Relaxed structures from a DFT study of Ir on W's site at the 1/2⟨111⟩ screw dislocation in W (Im-3m)

They can include metastable forms and reference structures, such as a clean host or a free molecule. Learned potentials proposed many of the starting structures, and made any amorphous part.

The defect in the dipole's cell (IrW692), relaxed in PBEsol with the first 510 atoms held:
693
Lattice="27.0911 -24.573 1.3645 27.0911 24.573 -1.3645 0 0 8.1959" pbc="T T T"
W 27.739 21.22 -1.048
W 14.846 12.286 -0.56
W 38.057 12.286 -0.622
W 18.725 10.058 -0.394
W 34.188 10.056 -0.444
W 18.725 14.513 -0.394
W 34.188 14.516 -0.444
W 18.73 5.598 -0.292
W 22.596 7.825 -0.271
W 30.321 7.82 -0.297
W 26.46 10.053 -0.285
W 22.595 12.285 -0.315
W 30.324 12.285 -0.341
W 26.46 14.517 -0.285
W 22.596 16.746 -0.27
W 30.321 16.75 -0.297
W 30.312 3.35 -0.165
W 26.457 5.587 -0.202
W 26.457 18.983 -0.201
W 30.312 21.222 -0.164
W 18.73 1.13 -0.056
W 9.648 3.382 -0.082
W 22.593 3.359 -0.137
W 44.512 5.593 -0.102
W 26.447 1.117 -0.048
W 26.448 23.455 -0.047
W 40.648 3.377 0.072
W 9.663 7.834 0.073
W 34.16 -3.37 0.227
W 14.889 -1.138 0.218
W 38.027 -1.144 0.23
W 40.638 7.83 0.151
W 47.11 -3.366 0.29
W 13.558 5.616 0.33
W 13.552 10.061 0.293
W 4.501 -1.111 0.377
W 43.255 -1.134 0.372
W 50.966 -1.122 0.412
W 36.764 5.599 0.416
W 36.767 10.057 0.356
W 36.767 14.515 0.355
W 14.84 -5.6 0.491
W 8.349 1.134 0.536
W 47.103 1.11 0.531
W 17.436 7.83 0.506
W 32.897 7.823 0.546
W 17.432 12.285 0.46
W 32.9 12.285 0.502
W 32.897 16.749 0.546
W 38.052 -10.062 0.614
W 38.046 -5.617 0.577
W 4.494 3.365 0.618
W 21.306 10.056 0.584
W 29.036 10.053 0.603
W 25.172 12.285 0.616
W 21.306 14.514 0.584
W 29.035 14.518 0.603
W 13.577 1.143 0.677
W 36.715 1.137 0.689
W 17.444 3.369 0.681
W 32.885 3.353 0.693
W 21.307 5.595 0.679
W 29.031 5.586 0.688
W 25.172 7.822 0.658
W 25.172 16.748 0.659
W 21.307 18.976 0.68
W 29.031 18.985 0.689
W 10.966 -7.831 0.756
W 41.941 -7.835 0.835
W 10.956 -3.378 0.835
W 25.167 3.355 0.781
W 43.236 3.365 0.773
W 25.166 21.217 0.783
W 21.302 1.125 0.865
W 29.02 1.113 0.852
W 8.365 5.604 0.854
W 43.219 7.826 0.924
W 7.092 -5.594 1.009
W 41.956 -3.383 0.989
W 17.446 -1.116 1.026
W 32.874 -1.131 0.963
W 45.821 -5.601 1.074
W 39.346 1.143 1.141
W 12.257 3.415 1.137
W 39.347 5.603 1.138
W 12.257 7.837 1.137
W 39.348 10.059 1.138
W 32.874 -18.973 1.198
W 49.684 -3.36 1.23
W 7.067 -1.116 1.246
W 36.739 -3.383 1.285
W 45.821 -1.131 1.311
W 16.141 10.059 1.327
W 35.477 12.286 1.317
W 16.141 14.512 1.328
W 36.754 -7.834 1.438
W 13.556 -3.378 1.437
W 3.211 1.126 1.408
W 49.675 1.114 1.422
W 16.149 5.603 1.419
W 35.477 7.826 1.351
W 35.476 16.746 1.351
W 13.547 -12.287 1.528
W 36.758 -12.287 1.467
W 13.547 -7.831 1.515
W 35.459 3.365 1.501
W 20.017 7.828 1.501
W 23.884 10.054 1.53
W 31.611 10.053 1.461
W 20.015 12.285 1.454
W 27.748 12.285 1.518
W 23.884 14.516 1.531
W 31.611 14.518 1.461
W 20.017 16.743 1.502
W 10.935 1.141 1.594
W 41.98 1.137 1.584
W 7.069 3.37 1.591
W 45.81 3.354 1.582
W 23.882 5.591 1.617
W 31.605 5.588 1.551
W 27.747 7.82 1.56
W 27.747 16.75 1.561
W 23.882 18.98 1.618
W 31.605 18.983 1.552
W 40.643 -10.062 1.658
W 40.648 -5.617 1.696
W 16.163 1.133 1.737
W 31.592 1.111 1.744
W 20.019 3.365 1.655
W 27.739 3.351 1.683
W 27.739 21.22 1.684
W 9.673 -5.6 1.781
W 23.876 1.121 1.778
W 27.728 -23.452 1.859
W 44.527 -7.831 1.871
W 35.441 -1.134 1.903
W 10.956 5.617 1.943
W 41.931 5.599 1.859
W 41.928 10.058 1.919
W 23.865 -21.221 1.955
W 44.535 -3.37 2.048
W 40.669 -1.142 2.046
W 5.793 -3.355 2.058
W 16.145 -3.365 2.138
W 9.624 -1.138 2.056
W 38.057 7.83 2.124
W 38.057 12.286 2.11
W 35.455 -5.603 2.22
W 1.929 -1.114 2.218
W 48.393 -1.127 2.232
W 38.048 3.378 2.202
W 14.85 7.834 2.201
W 14.846 12.286 2.172
W 35.463 -14.513 2.311
W 5.783 1.13 2.329
W 52.247 1.117 2.321
W 18.725 10.058 2.338
W 34.188 10.056 2.288
W 18.725 14.513 2.338
W 34.188 14.516 2.288
W 44.537 1.116 2.394
W 14.865 3.382 2.354
W 48.383 3.351 2.439
W 18.73 5.598 2.44
W 34.182 5.592 2.377
W 30.321 7.82 2.435
W 26.46 10.053 2.447
W 22.595 12.285 2.417
W 30.324 12.285 2.391
W 26.46 14.517 2.447
W 30.321 16.75 2.435
W 39.348 -12.287 2.501
W 12.256 -10.059 2.502
W 39.347 -7.838 2.502
W 12.257 -5.603 2.502
W 39.347 -3.416 2.502
W 12.258 -1.144 2.499
W 26.457 5.587 2.53
W 22.596 7.825 2.461
W 22.596 16.746 2.462
W 26.457 18.983 2.531
W 34.158 1.115 2.613
W 9.648 3.382 2.65
W 22.593 3.359 2.595
W 30.312 3.35 2.567
W 44.512 5.593 2.63
W 30.312 21.222 2.568
W 18.73 1.13 2.676
W 26.447 1.117 2.684
W 26.448 23.455 2.685
W 43.239 -5.604 2.786
W 40.648 3.377 2.804
W 9.663 7.834 2.805
W 26.437 -21.217 2.856
W 8.368 -3.366 2.867
W 40.638 7.83 2.883
W 34.16 -3.37 2.959
W 47.11 -3.366 3.022
W 14.889 -1.138 2.95
W 38.027 -1.144 2.962
W 13.552 10.061 3.025
W 34.168 -16.743 3.132
W 4.501 -1.111 3.109
W 43.255 -1.134 3.104
W 50.966 -1.122 3.144
W 13.558 5.616 3.062
W 36.764 5.599 3.148
W 36.767 10.057 3.088
W 36.767 14.515 3.087
W 14.84 -5.6 3.223
W 17.436 7.83 3.238
W 17.432 12.285 3.192
W 32.9 12.285 3.234
W 38.052 -14.512 3.345
W 38.052 -10.062 3.346
W 38.046 -5.617 3.309
W 8.349 1.134 3.268
W 47.103 1.11 3.263
W 32.897 7.823 3.278
W 21.306 10.056 3.316
W 29.036 10.053 3.335
W 25.172 12.285 3.348
W 21.306 14.514 3.316
W 29.035 14.518 3.335
W 32.897 16.749 3.278
W 13.577 1.143 3.409
W 36.715 1.138 3.421
W 4.494 3.365 3.35
W 17.444 3.369 3.413
W 32.885 3.353 3.425
W 21.307 5.595 3.411
W 29.031 5.586 3.42
W 25.172 7.822 3.39
W 25.172 16.748 3.391
W 21.307 18.976 3.412
W 29.031 18.985 3.421
W 10.966 -7.831 3.488
W 25.167 3.355 3.513
W 43.236 3.365 3.505
W 25.166 21.217 3.515
W 41.941 -7.835 3.567
W 10.956 -3.378 3.567
W 21.302 1.125 3.597
W 29.02 1.113 3.584
W 8.365 5.604 3.586
W 7.092 -5.594 3.741
W 41.956 -3.383 3.721
W 32.874 -1.131 3.695
W 43.219 7.826 3.656
W 29.011 -21.213 3.774
W 45.821 -5.601 3.806
W 17.446 -1.116 3.758
W 32.874 -18.973 3.93
W 39.346 1.143 3.873
W 12.257 3.415 3.869
W 39.347 5.603 3.87
W 12.257 7.837 3.869
W 39.348 10.059 3.87
W 36.739 -3.383 4.017
W 49.684 -3.36 3.962
W 7.067 -1.116 3.978
W 45.821 -1.131 4.042
W 35.477 12.286 4.049
W 3.211 1.126 4.14
W 35.477 7.826 4.083
W 16.141 10.059 4.059
W 16.141 14.512 4.06
W 35.476 16.746 4.083
W 36.758 -12.287 4.199
W 13.547 -7.831 4.247
W 36.754 -7.834 4.17
W 13.556 -3.378 4.169
W 49.675 1.114 4.154
W 35.459 3.365 4.233
W 16.149 5.603 4.151
W 20.017 7.828 4.233
W 31.611 10.053 4.193
W 20.015 12.285 4.186
W 31.611 14.518 4.193
W 20.017 16.743 4.234
W 13.547 -12.287 4.26
W 10.935 1.141 4.326
W 41.98 1.137 4.316
W 7.069 3.37 4.323
W 45.811 3.354 4.314
W 23.882 5.591 4.349
W 31.605 5.588 4.283
W 27.747 7.82 4.292
W 23.884 10.054 4.262
W 27.748 12.285 4.25
W 23.884 14.516 4.263
W 27.747 16.75 4.293
W 31.605 18.983 4.283
W 40.643 -10.062 4.39
W 40.648 -5.617 4.428
W 20.019 3.365 4.387
W 27.739 3.351 4.415
W 23.882 18.98 4.35
W 27.739 21.22 4.416
W 9.673 -5.6 4.513
W 16.163 1.133 4.469
W 23.876 1.121 4.51
W 31.592 1.111 4.475
W 27.728 -23.452 4.591
W 44.527 -7.831 4.603
W 35.441 -1.134 4.635
W 41.931 5.599 4.591
W 23.865 -21.221 4.687
W 10.956 5.617 4.675
W 41.928 10.058 4.651
W 5.793 -3.355 4.79
W 44.535 -3.37 4.78
W 9.624 -1.138 4.788
W 40.669 -1.142 4.778
W 38.057 12.286 4.842
W 16.145 -3.365 4.87
W 38.048 3.378 4.934
W 14.85 7.834 4.933
W 38.057 7.83 4.856
W 14.846 12.286 4.904
W 35.463 -14.513 5.043
W 35.455 -5.603 4.952
W 1.929 -1.114 4.95
W 48.393 -1.127 4.964
W 34.188 10.056 5.02
W 34.188 14.516 5.02
W 5.783 1.13 5.061
W 44.537 1.116 5.126
W 52.247 1.117 5.053
W 14.865 3.382 5.086
W 34.182 5.592 5.109
W 18.725 10.058 5.07
W 22.595 12.285 5.149
W 30.324 12.285 5.123
W 18.725 14.513 5.07
W 39.348 -12.287 5.233
W 12.256 -10.059 5.234
W 39.347 -7.838 5.234
W 12.257 -5.603 5.234
W 39.347 -3.416 5.234
W 12.258 -1.144 5.231
W 48.383 3.351 5.171
W 18.73 5.598 5.172
W 22.596 7.825 5.193
W 30.321 7.82 5.167
W 26.46 10.053 5.179
W 26.46 14.517 5.179
W 22.596 16.746 5.194
W 30.321 16.75 5.167
W 34.158 1.115 5.345
W 22.593 3.359 5.327
W 30.312 3.35 5.299
W 26.457 5.587 5.262
W 26.457 18.983 5.263
W 30.312 21.222 5.3
W 18.73 1.13 5.408
W 26.447 1.117 5.416
W 9.648 3.382 5.382
W 44.512 5.593 5.362
W 26.448 23.455 5.417
W 43.239 -5.604 5.518
W 40.648 3.377 5.536
W 9.663 7.834 5.537
W 26.437 -21.217 5.588
W 8.368 -3.366 5.599
W 40.638 7.83 5.615
W 34.16 -3.37 5.691
W 14.889 -1.138 5.682
W 38.027 -1.144 5.694
W 47.11 -3.366 5.754
W 4.501 -1.111 5.841
W 43.255 -1.134 5.836
W 13.558 5.616 5.794
W 13.552 10.061 5.757
W 36.767 10.057 5.819
W 36.767 14.515 5.819
W 34.168 -16.743 5.864
W 50.966 -1.122 5.876
W 36.764 5.599 5.88
W 17.432 12.285 5.924
W 14.84 -5.6 5.955
W 38.046 -5.617 6.041
W 8.349 1.134 6
W 47.103 1.11 5.995
W 17.436 7.83 5.97
W 32.897 7.823 6.01
W 21.306 10.056 6.048
W 32.9 12.285 5.966
W 21.306 14.514 6.048
W 32.897 16.749 6.01
W 38.052 -14.512 6.077
W 38.052 -10.062 6.078
W 13.577 1.143 6.141
W 4.494 3.365 6.082
W 17.444 3.369 6.145
W 21.307 5.595 6.143
W 25.172 7.822 6.122
W 29.036 10.053 6.067
W 25.172 12.285 6.08
W 29.035 14.518 6.067
W 25.172 16.748 6.123
W 21.307 18.976 6.144
W 10.966 -7.831 6.22
W 36.715 1.138 6.153
W 25.167 3.355 6.245
W 32.885 3.353 6.157
W 43.236 3.365 6.237
W 29.031 5.586 6.152
W 29.031 18.985 6.153
W 25.166 21.217 6.247
W 41.941 -7.835 6.299
W 10.956 -3.378 6.299
W 21.302 1.125 6.329
W 29.02 1.113 6.316
W 8.365 5.604 6.318
W 32.874 -1.131 6.427
W 43.219 7.826 6.388
W 29.011 -21.213 6.506
W 7.092 -5.594 6.473
W 45.821 -5.601 6.538
W 41.956 -3.383 6.453
W 17.446 -1.116 6.49
W 39.346 1.143 6.604
W 12.257 3.415 6.601
W 39.347 5.603 6.602
W 12.257 7.837 6.601
W 39.348 10.059 6.602
W 32.874 -18.973 6.662
W 36.739 -3.383 6.749
W 49.684 -3.36 6.693
W 7.067 -1.116 6.71
W 45.821 -1.131 6.774
W 35.477 7.826 6.815
W 16.141 10.059 6.791
W 35.477 12.286 6.781
W 16.141 14.512 6.792
W 35.476 16.746 6.815
W 36.758 -12.287 6.931
W 36.754 -7.834 6.902
W 13.556 -3.378 6.901
W 3.211 1.126 6.872
W 49.675 1.114 6.886
W 16.149 5.603 6.883
W 31.611 10.053 6.925
W 20.015 12.285 6.918
W 31.611 14.518 6.926
W 13.547 -12.287 6.992
W 13.547 -7.831 6.979
W 41.98 1.137 7.048
W 35.459 3.365 6.965
W 45.81 3.354 7.046
W 31.605 5.588 7.015
W 20.017 7.828 6.965
W 27.747 7.82 7.024
W 23.884 10.054 6.994
W 27.748 12.285 6.982
W 23.884 14.516 6.995
W 20.017 16.743 6.966
W 27.747 16.75 7.025
W 31.605 18.983 7.016
W 40.643 -10.062 7.122
W 10.935 1.141 7.058
W 7.069 3.37 7.055
W 20.019 3.365 7.119
W 27.739 3.351 7.147
W 23.882 5.591 7.081
W 23.882 18.98 7.082
W 9.673 -5.6 7.245
W 40.648 -5.617 7.16
W 16.163 1.133 7.201
W 23.876 1.121 7.242
W 31.592 1.111 7.208
W 27.728 -23.452 7.323
W 44.527 -7.831 7.335
W 41.931 5.599 7.323
W 23.865 -21.221 7.419
W 35.441 -1.134 7.367
W 10.956 5.617 7.407
W 41.928 10.058 7.383
W 5.793 -3.355 7.522
W 44.535 -3.37 7.512
W 9.624 -1.138 7.52
W 40.669 -1.142 7.51
W 16.145 -3.365 7.602
W 38.057 7.83 7.588
W 35.455 -5.603 7.684
W 1.929 -1.114 7.682
W 48.393 -1.127 7.696
W 38.048 3.378 7.666
W 14.85 7.834 7.665
W 35.463 -14.513 7.775
W 5.783 1.13 7.793
W 52.247 1.117 7.785
W 14.865 3.382 7.819
W 34.182 5.592 7.841
W 44.537 1.116 7.858
W 48.383 3.351 7.903
W 39.348 -12.287 7.966
W 12.256 -10.059 7.966
W 39.347 -7.838 7.966
W 12.257 -5.603 7.966
W 39.347 -3.416 7.966
W 12.258 -1.144 7.963
W 34.158 1.115 8.077
W 43.239 -5.604 8.25
W 26.437 -21.217 8.32
W 8.368 -3.366 8.331
W 34.168 -16.743 8.596
W 38.052 -14.512 8.809
W 29.011 -21.213 9.238
W 18.72 -3.355 0.215
W 47.091 5.591 0.723
W 29.011 -3.359 1.043
W 25.157 -1.118 0.955
W 25.147 -18.984 1.108
W 25.146 -5.593 1.106
W 21.292 -3.351 1.072
W 21.283 -16.751 1.205
W 29.009 -16.748 1.177
W 25.144 -14.513 1.191
W 21.284 -12.283 1.249
W 29.007 -12.285 1.223
Ir 25.157 -10.054 1.191
W 21.285 -7.823 1.204
W 29.004 -7.829 1.177
W 32.873 -5.599 1.199
W 32.879 -14.514 1.301
W 32.88 -10.059 1.302
W 17.421 -5.592 1.262
W 17.416 -14.517 1.351
W 17.416 -10.057 1.35
W 20.013 -1.113 1.896
W 27.728 -1.122 1.86
W 27.721 -18.98 2.021
W 27.72 -5.594 2.02
W 23.866 -3.354 1.955
W 31.585 -3.366 1.984
W 23.858 -16.749 2.078
W 31.586 -16.743 2.137
W 27.72 -14.516 2.108
W 23.843 -12.306 2.13
W 27.748 -10.058 2.117
W 23.841 -7.8 2.084
W 31.585 -7.829 2.138
W 19.999 -5.59 2.087
W 19.994 -14.517 2.178
W 31.589 -12.286 2.185
W 19.995 -10.054 2.177
W 16.128 -12.286 2.321
W 35.462 -10.06 2.312
W 16.129 -7.827 2.288
W 22.584 -1.114 2.787
W 30.302 -1.127 2.774
W 18.719 -3.353 2.947
W 26.437 -3.359 2.856
W 22.573 -18.986 2.951
W 30.297 -18.976 2.96
W 26.432 -16.747 2.98
W 22.565 -14.524 3.04
W 26.418 -12.262 3.004
W 22.596 -10.053 3.017
W 26.415 -7.852 2.957
W 22.569 -5.581 2.953
W 30.294 -5.598 2.959
W 18.707 -16.75 3.094
W 30.297 -14.514 3.054
W 18.707 -12.285 3.137
W 30.306 -10.057 3.06
W 18.709 -7.824 3.093
W 34.169 -7.831 3.134
W 34.173 -12.286 3.18
W 14.838 -10.058 3.284
W 47.091 5.59 3.455
W 25.157 -1.119 3.686
W 25.147 -18.983 3.84
W 25.147 -5.592 3.838
W 21.293 -3.354 3.804
W 29.01 -3.361 3.775
W 21.285 -16.748 3.938
W 29.008 -16.746 3.909
W 25.144 -14.515 3.924
W 25.144 -10.056 3.943
W 21.284 -7.823 3.936
W 29.006 -7.827 3.909
W 32.873 -5.6 3.931
W 32.878 -14.513 4.033
W 21.282 -12.284 3.981
W 29.008 -12.286 3.955
W 32.875 -10.059 4.035
W 17.423 -5.593 3.994
W 17.417 -14.516 4.082
W 17.418 -10.056 4.082
W 20.013 -1.112 4.628
W 27.728 -1.123 4.592
W 27.715 -5.603 4.745
W 23.865 -3.353 4.687
W 31.584 -3.367 4.716
W 27.721 -18.979 4.753
W 23.858 -16.75 4.812
W 27.714 -14.507 4.834
W 27.718 -10.056 4.839
W 23.859 -7.825 4.807
W 19.999 -5.589 4.82
W 31.586 -16.743 4.869
W 19.994 -14.518 4.911
W 23.857 -12.284 4.852
W 31.59 -12.286 4.919
W 20.004 -10.054 4.904
W 31.586 -7.829 4.871
W 35.462 -10.06 5.044
W 16.129 -7.827 5.02
W 16.129 -12.286 5.054
W 22.585 -1.115 5.518
W 30.302 -1.127 5.506
W 26.437 -3.356 5.587
W 22.574 -18.984 5.683
W 30.296 -18.976 5.691
W 26.432 -16.749 5.711
W 26.431 -7.825 5.711
W 22.578 -5.597 5.688
W 30.296 -5.597 5.69
W 18.72 -3.355 5.678
W 18.708 -16.748 5.825
W 22.575 -14.508 5.775
W 30.298 -14.515 5.786
W 26.431 -12.284 5.758
W 22.572 -10.054 5.771
W 30.286 -10.057 5.794
W 18.707 -7.823 5.824
W 18.705 -12.286 5.869
W 34.17 -12.286 5.911
W 34.167 -7.831 5.865
W 14.838 -10.058 6.015
W 47.091 5.59 6.187
W 25.157 -1.119 6.419
W 21.292 -3.352 6.535
W 29.009 -3.363 6.505
W 25.148 -18.983 6.572
W 29.007 -16.744 6.64
W 25.145 -10.053 6.636
W 29.006 -7.828 6.641
W 25.146 -5.591 6.57
W 21.284 -16.75 6.669
W 25.144 -14.515 6.656
W 21.283 -12.285 6.713
W 29.008 -12.285 6.687
W 21.285 -7.821 6.668
W 17.423 -5.593 6.727
W 32.873 -5.599 6.663
W 17.417 -14.516 6.815
W 32.878 -14.514 6.765
W 17.419 -10.057 6.813
W 32.878 -10.059 6.766
W 27.729 -1.122 7.324
W 23.865 -3.354 7.419
W 31.585 -3.365 7.447
W 20.013 -1.112 7.359
W 27.722 -18.981 7.484
W 23.858 -16.749 7.543
W 27.725 -5.585 7.48
W 31.587 -16.745 7.601
W 19.995 -14.517 7.643
W 27.724 -14.524 7.568
W 23.872 -12.258 7.606
W 31.587 -12.285 7.65
W 19.987 -10.054 7.639
W 27.69 -10.056 7.593
W 23.87 -7.845 7.56
W 31.584 -7.829 7.603
W 20 -5.59 7.551
W 16.127 -12.287 7.785
W 35.463 -10.06 7.775
W 16.127 -7.827 7.751
W 30.301 -1.127 8.238
W 26.436 -3.357 8.32
W 22.585 -1.115 8.251
W 22.574 -18.985 8.415
W 30.296 -18.975 8.424
W 26.432 -16.748 8.444
W 26.443 -7.8 8.433
W 22.574 -5.588 8.414
W 30.295 -5.597 8.423
W 22.57 -14.516 8.501
W 30.298 -14.515 8.519
W 26.446 -12.31 8.48
W 22.545 -10.052 8.493
W 30.297 -10.057 8.52
W 18.708 -16.749 8.558
W 18.706 -12.286 8.602
W 34.171 -12.286 8.643
W 18.708 -7.823 8.557
W 34.167 -7.83 8.598
W 14.839 -10.058 8.747
